Relaxed structures from a DFT study of WOBr adsorbed on W(110)

They can include metastable forms and reference structures, such as a clean host or a free molecule. Learned potentials proposed many of the starting structures, and made any amorphous part.

A slab (BrOW65), relaxed in rev-vdW-DF2 with the first 32 atoms held:
67
Lattice="10.9878 0 0 -3.6626 10.3594 0 0 0 22.5" pbc="T T F"
W 0 0 6
W 2.747 0 6
W 5.494 0 6
W 8.241 0 6
W -0.916 2.59 6
W 1.831 2.59 6
W 4.578 2.59 6
W 7.325 2.59 6
W -1.831 5.18 6
W 0.916 5.18 6
W 3.663 5.18 6
W 6.41 5.18 6
W -2.747 7.769 6
W 0 7.769 6
W 2.747 7.769 6
W 5.494 7.769 6
W 0.916 1.295 8.243
W 3.663 1.295 8.243
W 6.41 1.295 8.243
W 9.156 1.295 8.243
W 0 3.885 8.243
W 2.747 3.885 8.243
W 5.494 3.885 8.243
W 8.241 3.885 8.243
W -0.916 6.475 8.243
W 1.831 6.475 8.243
W 4.578 6.475 8.243
W 7.325 6.475 8.243
W -1.831 9.064 8.243
W 0.916 9.064 8.243
W 3.663 9.064 8.243
W 6.41 9.064 8.243
W 10.056 2.564 10.449
W 2.766 7.794 10.449
W 2.746 0.001 10.488
W 5.489 0.006 10.49
W 1.824 2.595 10.495
W 4.565 2.599 10.496
W 7.318 2.593 10.49
W -1.828 5.174 10.494
W 0.906 5.186 10.486
W 3.655 5.185 10.495
W 6.408 5.181 10.488
W -2.726 7.755 10.504
W 0.007 7.769 10.494
W 5.502 7.765 10.49
W -3.655 10.354 10.49
W 4.58 10.358 10.495
W 9.159 1.298 12.636
W 8.224 3.88 12.644
W 0.915 9.082 12.644
W 3.662 9.062 12.636
W 0.919 1.275 12.651
W 3.659 1.295 12.651
W 6.407 1.297 12.656
W -0.014 3.851 12.653
W 5.493 3.888 12.651
W 1.859 6.499 12.653
W 4.599 6.478 12.651
W 7.323 6.472 12.66
W -1.829 9.068 12.66
W 6.411 9.064 12.661
W 2.748 3.884 12.78
W -0.948 6.498 12.892
W 0.859 5.22 14.63
O -0.653 6.291 14.85
Br 2.792 3.853 15.539

A slab (BrOW65), relaxed in rev-vdW-DF2 with the first 32 atoms held:
67
Lattice="10.9878 0 0 -3.6626 10.3594 0 0 0 22.5" pbc="T T F"
W 0 0 6
W 2.747 0 6
W 5.494 0 6
W 8.241 0 6
W -0.916 2.59 6
W 1.831 2.59 6
W 4.578 2.59 6
W 7.325 2.59 6
W -1.831 5.18 6
W 0.916 5.18 6
W 3.663 5.18 6
W 6.41 5.18 6
W -2.747 7.769 6
W 0 7.769 6
W 2.747 7.769 6
W 5.494 7.769 6
W 0.916 1.295 8.243
W 3.663 1.295 8.243
W 6.41 1.295 8.243
W 9.156 1.295 8.243
W 0 3.885 8.243
W 2.747 3.885 8.243
W 5.494 3.885 8.243
W 8.241 3.885 8.243
W -0.916 6.475 8.243
W 1.831 6.475 8.243
W 4.578 6.475 8.243
W 7.325 6.475 8.243
W -1.831 9.064 8.243
W 0.916 9.064 8.243
W 3.663 9.064 8.243
W 6.41 9.064 8.243
W 0 0.032 10.469
W 5.495 0.004 10.485
W 8.266 0.012 10.483
W -0.914 2.601 10.483
W 1.84 2.597 10.495
W 4.584 2.592 10.491
W 7.349 2.578 10.512
W 0.91 5.175 10.495
W 3.667 5.177 10.499
W 6.397 5.186 10.502
W 9.151 5.178 10.491
W 2.731 7.74 10.452
W -0.006 7.771 10.482
W 5.47 7.757 10.483
W 8.241 7.766 10.48
W -0.913 10.358 10.482
W 0.91 1.295 12.628
W 1.821 6.478 12.625
W 6.494 9.043 12.627
W 3.592 9.062 12.619
W 3.665 1.296 12.658
W 6.362 1.3 12.659
W -0.014 3.869 12.653
W 2.748 3.889 12.656
W 5.494 3.894 12.66
W 8.246 3.876 12.663
W -0.918 6.471 12.661
W 7.358 6.47 12.659
W -1.8 9.059 12.661
W 0.88 9.071 12.661
W 4.589 6.508 12.787
W 9.141 1.274 12.915
W 5.028 9.329 14.65
O 8.951 0.819 14.844
Br 4.775 6.951 15.555

A slab (BrOW65), relaxed in rev-vdW-DF2 with the first 32 atoms held:
67
Lattice="10.9878 0 0 -3.6626 10.3594 0 0 0 22.5" pbc="T T F"
W 0 0 6
W 2.747 0 6
W 5.494 0 6
W 8.241 0 6
W -0.916 2.59 6
W 1.831 2.59 6
W 4.578 2.59 6
W 7.325 2.59 6
W -1.831 5.18 6
W 0.916 5.18 6
W 3.663 5.18 6
W 6.41 5.18 6
W -2.747 7.769 6
W 0 7.769 6
W 2.747 7.769 6
W 5.494 7.769 6
W 0.916 1.295 8.243
W 3.663 1.295 8.243
W 6.41 1.295 8.243
W 9.156 1.295 8.243
W 0 3.885 8.243
W 2.747 3.885 8.243
W 5.494 3.885 8.243
W 8.241 3.885 8.243
W -0.916 6.475 8.243
W 1.831 6.475 8.243
W 4.578 6.475 8.243
W 7.325 6.475 8.243
W -1.831 9.064 8.243
W 0.916 9.064 8.243
W 3.663 9.064 8.243
W 6.41 9.064 8.243
W 2.735 0.001 10.491
W 8.232 0.004 10.498
W 10.976 0.005 10.498
W -0.91 2.588 10.485
W 1.831 2.587 10.489
W 4.576 2.588 10.492
W 7.331 2.586 10.481
W -1.82 5.21 10.451
W 0.921 5.177 10.49
W 3.665 5.178 10.489
W 6.414 5.18 10.511
W -0.002 7.772 10.496
W 2.747 7.771 10.49
W 5.498 7.77 10.494
W 8.225 7.771 10.498
W 1.812 10.346 10.461
W 0.035 3.892 12.643
W 8.332 3.88 12.619
W -0.913 6.48 12.63
W 0.906 9.088 12.635
W 0.921 1.299 12.653
W 3.647 1.314 12.659
W 6.404 1.314 12.689
W 2.771 3.901 12.668
W 5.434 3.939 12.74
W 1.818 6.481 12.669
W 4.513 6.512 12.654
W 7.292 6.453 12.724
W 6.406 9.023 12.657
W -1.85 9.053 12.657
W 3.648 9.062 12.65
W 9.168 1.267 12.783
O 6.929 4.549 14.108
W 7.466 2.616 14.563
Br 9.128 1.031 15.548

A slab (BrOW65), relaxed in rev-vdW-DF2 with the first 32 atoms held:
67
Lattice="10.9878 0 0 -3.6626 10.3594 0 0 0 22.5" pbc="T T F"
W 0 0 6
W 2.747 0 6
W 5.494 0 6
W 8.241 0 6
W -0.916 2.59 6
W 1.831 2.59 6
W 4.578 2.59 6
W 7.325 2.59 6
W -1.831 5.18 6
W 0.916 5.18 6
W 3.663 5.18 6
W 6.41 5.18 6
W -2.747 7.769 6
W 0 7.769 6
W 2.747 7.769 6
W 5.494 7.769 6
W 0.916 1.295 8.243
W 3.663 1.295 8.243
W 6.41 1.295 8.243
W 9.156 1.295 8.243
W 0 3.885 8.243
W 2.747 3.885 8.243
W 5.494 3.885 8.243
W 8.241 3.885 8.243
W -0.916 6.475 8.243
W 1.831 6.475 8.243
W 4.578 6.475 8.243
W 7.325 6.475 8.243
W -1.831 9.064 8.243
W 0.916 9.064 8.243
W 3.663 9.064 8.243
W 6.41 9.064 8.243
W 0.008 0.007 10.495
W 2.753 0.002 10.491
W 8.242 0.011 10.483
W 1.835 2.587 10.499
W 4.566 2.596 10.502
W 7.32 2.588 10.491
W 10.066 2.585 10.495
W 0.9 5.15 10.451
W 3.639 5.167 10.483
W 6.409 5.176 10.48
W 9.15 5.181 10.482
W -2.744 7.768 10.482
W 0.001 7.773 10.485
W 2.772 7.782 10.483
W 5.494 7.801 10.469
W 1.855 10.347 10.512
W -0.011 3.888 12.625
W 1.761 6.473 12.618
W 4.662 6.453 12.627
W 6.403 9.065 12.628
W 0.916 1.299 12.656
W 3.662 1.304 12.66
W 6.414 1.286 12.663
W 9.142 1.279 12.652
W 5.527 3.88 12.659
W 8.238 3.881 12.66
W -0.952 6.482 12.661
W 7.356 6.469 12.661
W -1.829 9.065 12.658
W 0.868 9.07 12.659
W 2.757 3.919 12.787
W 3.646 9.043 12.915
W 3.196 6.738 14.65
O 3.456 8.587 14.844
Br 2.943 4.362 15.557

A slab (BrOW65), relaxed in rev-vdW-DF2 with the first 32 atoms held:
67
Lattice="10.9878 0 0 -3.6626 10.3594 0 0 0 22.5" pbc="T T F"
W 0 0 6
W 2.747 0 6
W 5.494 0 6
W 8.241 0 6
W -0.916 2.59 6
W 1.831 2.59 6
W 4.578 2.59 6
W 7.325 2.59 6
W -1.831 5.18 6
W 0.916 5.18 6
W 3.663 5.18 6
W 6.41 5.18 6
W -2.747 7.769 6
W 0 7.769 6
W 2.747 7.769 6
W 5.494 7.769 6
W 0.916 1.295 8.243
W 3.663 1.295 8.243
W 6.41 1.295 8.243
W 9.156 1.295 8.243
W 0 3.885 8.243
W 2.747 3.885 8.243
W 5.494 3.885 8.243
W 8.241 3.885 8.243
W -0.916 6.475 8.243
W 1.831 6.475 8.243
W 4.578 6.475 8.243
W 7.325 6.475 8.243
W -1.831 9.064 8.243
W 0.916 9.064 8.243
W 3.663 9.064 8.243
W 6.41 9.064 8.243
W -1.801 5.217 10.435
W 2.734 0.014 10.502
W 10.981 0.007 10.494
W -0.917 2.604 10.493
W 1.82 2.595 10.498
W 4.586 2.588 10.515
W 7.315 2.578 10.481
W 0.927 5.185 10.485
W 3.679 5.167 10.498
W 6.411 5.179 10.494
W -2.751 7.782 10.485
W 0.002 7.778 10.496
W 2.753 7.761 10.496
W 5.494 7.765 10.491
W 1.815 10.343 10.47
W 4.562 10.348 10.482
W 2.744 3.88 12.65
W 8.259 3.974 12.597
W -0.922 6.476 12.624
W 0.916 9.056 12.64
W 0.929 1.258 12.698
W 3.609 1.287 12.655
W 6.426 1.26 12.694
W 9.157 1.253 12.726
W 0.007 3.906 12.699
W 4.586 6.438 12.667
W 1.834 6.47 12.657
W 7.31 6.508 12.662
W 6.402 9.037 12.66
W -1.841 9.063 12.664
W 3.661 9.054 12.652
W 5.48 3.881 12.81
O 5.82 2.557 14.36
W 7.785 2.545 14.529
Br -0.448 2.319 14.97
